Relaxed structures: Ag2CdSiS4

In Ag2CdSiS4, one Cd atom in 4 was replaced by Mg, Co or Ni. All runs used one cell of 32 atoms, in which the atoms and the lattice relaxed.

Mg substituting for Cd in Ag2CdSiS4 (Pmn21), 1 in 4, relaxed in HSE06:
32
Lattice="0 7.0698 6.5918 0 -7.0719 6.5939 7.6702 -0.001 6.5929" pbc="T T T"
Ag 1.955 1.22 3.326
Cd 0 -2.533 3.435
S 2.126 -1.228 4.102
S 0 -4.77 4.6
S 0 2.352 4.569
Ag 1.822 -1.232 6.633
Ag 5.836 -1.208 6.574
Si 0 -4.771 6.728
Si 0 2.315 6.699
Cd 3.837 2.568 6.704
S 1.733 -5.84 7.387
S 1.726 1.24 7.366
S 5.937 1.231 7.386
S 0 4.293 7.478
S 0 -2.808 7.55
S 3.851 -2.262 7.864
S 3.819 4.808 7.863
Ag 1.943 1.182 9.906
Ag 5.715 1.219 9.919
Mg 0 -2.568 10.024
Si 3.829 -2.309 9.992
Si 3.842 4.762 9.991
S 2.057 -1.285 10.641
S 5.613 5.786 10.64
S 3.854 -4.297 10.742
S 5.544 -1.229 10.695
S 3.816 2.773 10.741
Ag 1.834 -1.209 13.167
Ag 5.848 -1.233 13.226
Cd 3.833 2.567 13.296
S 5.944 1.239 13.959
Ag 5.727 1.181 16.499

Mg substituting for Cd in Ag2CdSiS4 (Pmn21), 1 in 4, relaxed in PBEsol:
32
Lattice="0 6.8961 6.5201 0 -6.9006 6.525 7.6018 -0.0023 6.5225" pbc="T T T"
Ag 1.936 1.224 3.268
Cd 0 -2.463 3.409
S 2.082 -1.152 4.083
S 0 -4.701 4.522
S 0 2.249 4.5
Ag 1.808 -1.238 6.543
Ag 5.792 -1.216 6.487
Si 0 2.234 6.635
Cd 3.803 2.491 6.637
Si 0 -4.673 6.656
S 1.735 -5.745 7.331
S 1.73 1.159 7.313
S 5.867 1.153 7.328
S 0 4.224 7.404
S 0 -2.697 7.462
S 3.82 -2.169 7.756
S 3.782 4.73 7.754
Ag 1.933 1.19 9.779
Ag 5.666 1.222 9.791
Mg 0 -2.482 9.93
Si 3.803 -2.238 9.891
Si 3.799 4.661 9.889
S 3.818 -4.239 10.632
S 2.041 -1.199 10.556
S 5.519 -1.154 10.606
S 3.784 2.66 10.629
S 5.561 5.7 10.553
Ag 1.809 -1.218 13.01
Ag 5.794 -1.241 13.065
Cd 3.799 2.489 13.159
S 5.872 1.156 13.836
Ag 5.668 1.187 16.302

Mg substituting for Cd in Ag2CdSiS4 (Pmn21), 1 in 4, relaxed in r2SCAN:
32
Lattice="0 7.0374 6.5845 0 -7.0424 6.5898 7.6221 -0.0025 6.5871" pbc="T T T"
Ag 1.956 1.226 3.311
Cd 0 -2.522 3.446
S 2.107 -1.197 4.107
S 0 -4.766 4.599
S 0 2.331 4.564
Ag 1.778 -1.246 6.614
Ag 5.823 -1.221 6.556
Si 0 -4.773 6.727
Si 0 2.287 6.694
Cd 3.814 2.561 6.701
S 1.733 -5.844 7.387
S 1.725 1.207 7.361
S 5.889 1.196 7.384
S 0 4.262 7.485
S 0 -2.812 7.56
S 3.826 -2.232 7.855
S 3.796 4.807 7.852
Ag 1.944 1.189 9.88
Ag 5.666 1.224 9.898
Mg 0 -2.554 10.026
Si 3.804 -2.284 9.983
Si 3.818 4.755 9.98
S 2.036 -1.255 10.637
S 5.586 5.784 10.635
S 3.832 -4.274 10.737
S 5.515 -1.199 10.694
S 3.79 2.766 10.734
Ag 1.799 -1.224 13.143
Ag 5.844 -1.248 13.201
Cd 3.808 2.559 13.288
S 5.897 1.205 13.948
Ag 5.678 1.186 16.467

Co substituting for Cd in Ag2CdSiS4 (Pmn21), 1 in 4, spin-polarized, relaxed in HSE06:
32
Lattice="0 7.0653 6.5623 0 -7.079 6.5763 7.6091 -0.0069 6.5693" pbc="T T T"
Ag 1.936 1.227 3.331
Cd 0 -2.495 3.452
S 2.149 -1.211 4.106
S 0 2.434 4.518
S 0 -4.726 4.623
Ag 5.807 -1.208 6.521
Ag 1.757 -1.252 6.628
Si 0 -4.78 6.749
Si 0 2.341 6.661
Cd 3.816 2.574 6.663
S 1.712 1.241 7.31
S 1.73 -5.863 7.376
S 5.879 1.209 7.369
S 0 4.3 7.473
S 0 -2.835 7.629
S 3.821 -2.258 7.822
S 3.788 4.814 7.815
Si 3.773 -2.33 9.946
Ag 1.862 1.126 9.859
Ag 5.673 1.22 9.901
Si 3.837 4.742 9.939
Co 0 -2.598 10.002
S 1.954 -1.35 10.573
S 5.655 5.722 10.565
S 3.858 -4.317 10.687
S 5.46 -1.218 10.675
S 3.751 2.755 10.68
Ag 1.802 -1.215 13.091
Ag 5.852 -1.259 13.197
Cd 3.793 2.567 13.232
S 5.897 1.234 13.879
Ag 5.747 1.12 16.428

Co substituting for Cd in Ag2CdSiS4 (Pmn21), 1 in 4, spin-polarized, relaxed in PBEsol:
32
Lattice="0 6.8722 6.4495 0 -6.9192 6.4998 7.4966 -0.0235 6.4746" pbc="T T T"
Ag 1.881 1.239 3.276
Cd 0 -2.396 3.467
S 2.121 -1.118 4.086
S 0 2.415 4.406
S 0 -4.64 4.556
Ag 5.731 -1.248 6.399
Ag 1.628 -1.291 6.513
Cd 3.771 2.494 6.547
Si 0 2.266 6.566
Si 0 -4.706 6.689
S 1.709 1.145 7.204
S 1.732 -5.798 7.31
S 5.765 1.097 7.285
S 0 4.219 7.401
S 0 -2.775 7.63
S 3.74 -2.159 7.669
Ag 1.805 1.056 9.687
Si 3.707 -2.284 9.798
Ag 5.615 1.215 9.751
Si 3.79 4.612 9.773
Co 0 -2.529 9.893
S 1.857 -1.335 10.429
S 5.64 5.561 10.404
S 3.833 -4.284 10.52
S 3.664 2.612 10.495
S 5.376 -1.142 10.56
Ag 1.766 -1.271 12.873
Ag 5.868 -1.314 12.988
Cd 3.726 2.47 13.021
S 5.787 1.122 13.679
S 3.757 -2.183 14.144
Ag 5.692 1.032 16.162

Co substituting for Cd in Ag2CdSiS4 (Pmn21), 1 in 4, spin-polarized, relaxed in r2SCAN:
32
Lattice="0 7.0216 6.5301 0 -7.0593 6.5699 7.5438 -0.0188 6.55" pbc="T T T"
Ag 1.916 1.239 3.313
Cd 0 -2.457 3.491
S 2.143 -1.169 4.115
S 0 2.442 4.498
S 0 -4.707 4.628
Ag 5.789 -1.245 6.482
Ag 1.649 -1.285 6.604
Si 0 2.312 6.646
Cd 3.792 2.566 6.627
Si 0 -4.802 6.752
S 1.712 1.2 7.277
S 5.812 1.153 7.348
S 1.732 -5.888 7.368
S 0 4.258 7.484
S 0 -2.872 7.675
S 3.775 -2.227 7.787
S 3.768 4.813 7.767
Ag 1.824 1.087 9.81
Si 3.734 -2.325 9.91
Ag 5.628 1.22 9.863
Si 3.81 4.716 9.89
Co 0 -2.605 10
S 1.901 -1.36 10.54
S 5.643 5.68 10.52
S 3.845 -4.313 10.645
S 3.698 2.727 10.626
S 5.4 -1.188 10.665
Ag 1.755 -1.264 13.032
Ag 5.894 -1.303 13.154
Cd 3.752 2.548 13.177
S 5.832 1.181 13.827
Ag 5.72 1.068 16.36

Ni substituting for Cd in Ag2CdSiS4 (Pmn21), 1 in 4, spin-polarized, relaxed in HSE06:
32
Lattice="0 7.0203 6.5313 0 -7.041 6.5523 7.6818 -0.0104 6.5418" pbc="T T T"
Ag 1.933 1.228 3.347
Cd 0 -2.485 3.439
S 2.151 -1.219 4.094
S 0 2.488 4.461
S 0 -4.708 4.621
Ag 5.859 -1.202 6.487
Ag 1.771 -1.274 6.618
Si 0 2.349 6.602
Cd 3.857 2.531 6.629
Si 0 -4.748 6.751
S 1.711 1.24 7.253
S 1.738 -5.828 7.363
S 5.944 1.203 7.353
S 0 4.299 7.431
S 0 -2.804 7.648
S 3.872 -2.252 7.775
S 3.81 4.779 7.764
Ag 1.859 1.103 9.804
Si 3.849 -2.342 9.896
Ag 5.749 1.217 9.889
Si 3.832 4.688 9.886
Ni 0 -2.467 10.006
S 2.032 -1.374 10.521
S 5.65 5.657 10.51
S 3.915 -4.332 10.629
S 5.531 -1.23 10.636
S 3.767 2.699 10.618
Ag 1.823 -1.213 13.029
Ag 5.91 -1.284 13.16
Cd 3.825 2.521 13.171
S 5.971 1.229 13.794
Ag 5.823 1.093 16.346

Ni substituting for Cd in Ag2CdSiS4 (Pmn21), 1 in 4, spin-polarized, relaxed in PBEsol:
32
Lattice="0 6.8061 6.4185 0 -6.8763 6.4933 7.5774 -0.0351 6.4559" pbc="T T T"
Ag 1.86 1.221 3.296
Cd 0 -2.409 3.454
S 2.116 -1.137 4.08
S 0 2.461 4.364
S 0 -4.642 4.557
Ag 5.789 -1.242 6.373
Ag 1.684 -1.315 6.507
Si 0 2.258 6.514
Cd 3.811 2.436 6.519
Si 0 -4.656 6.698
S 1.71 1.137 7.17
S 1.738 -5.748 7.313
S 5.839 1.094 7.276
S 0 4.207 7.359
S 0 -2.717 7.63
S 3.801 -2.155 7.644
Ag 1.823 1.011 9.655
Si 3.79 4.54 9.735
Si 3.788 -2.302 9.773
Ag 5.718 1.186 9.752
Ni 0 -2.392 9.898
S 1.937 -1.375 10.394
S 3.704 2.531 10.444
S 5.64 5.466 10.356
S 3.873 -4.31 10.482
S 5.462 -1.172 10.536
Ag 1.789 -1.277 12.829
Ag 5.894 -1.35 12.963
Cd 3.767 2.401 12.975
S 5.868 1.102 13.625
S 3.776 -2.19 14.1
Ag 5.754 0.976 16.111

Ni substituting for Cd in Ag2CdSiS4 (Pmn21), 1 in 4, spin-polarized, relaxed in r2SCAN:
32
Lattice="0 6.9578 6.4937 0 -7.013 6.5519 7.6354 -0.0276 6.5228" pbc="T T T"
Ag 1.904 1.231 3.336
Cd 0 -2.454 3.48
S 2.145 -1.184 4.104
S 0 2.498 4.44
S 0 -4.692 4.632
Ag 5.858 -1.241 6.444
Ag 1.692 -1.314 6.594
Si 0 2.314 6.58
Cd 3.842 2.504 6.591
Si 0 -4.758 6.762
S 1.711 1.194 7.218
S 5.896 1.144 7.336
S 1.739 -5.841 7.366
S 0 4.25 7.439
S 0 -2.823 7.689
S 3.844 -2.225 7.743
S 3.791 4.76 7.714
Ag 1.823 1.051 9.753
Si 3.806 4.642 9.834
Si 3.829 -2.344 9.863
Ag 5.731 1.203 9.859
Ni 0 -2.442 10.011
S 1.998 -1.392 10.488
S 5.637 5.594 10.459
S 3.909 -4.337 10.589
S 5.49 -1.212 10.627
S 3.726 2.648 10.559
Ag 1.778 -1.268 12.967
Ag 5.944 -1.341 13.117
Cd 3.793 2.476 13.113
S 5.925 1.166 13.741
Ag 5.813 1.023 16.276
